Relaxed structures from a DFT study of the gas-phase oxygen transfer RhCl3 + N2O → RhOCl3 + N2

They can include metastable forms and fragments. Learned potentials proposed many of the starting structures.

A free molecule (3 Cl, 1 O and 1 Rh atoms, singlet), relaxed in ωB97X-D3(BJ):
5
pbc="F F F"
Rh -0.24 -0.197 -0.001
Cl 1.686 -0.881 0.792
Cl 0.47 0.634 -1.902
Cl -0.419 1.674 1.128
O -1.497 -1.23 -0.016

The reactants' complex (3 Cl, 2 N, 1 O and 1 Rh atoms, singlet), relaxed in ωB97X-D3(BJ):
7
pbc="F F F"
Rh 0.055 -1.169 -0.279
Cl -1.03 -2.996 -0.762
Cl -1.027 -0.648 1.545
Cl -0.898 0.144 -1.742
N 0.476 2.559 0.635
N 0.947 1.582 0.418
O 1.476 0.528 0.185
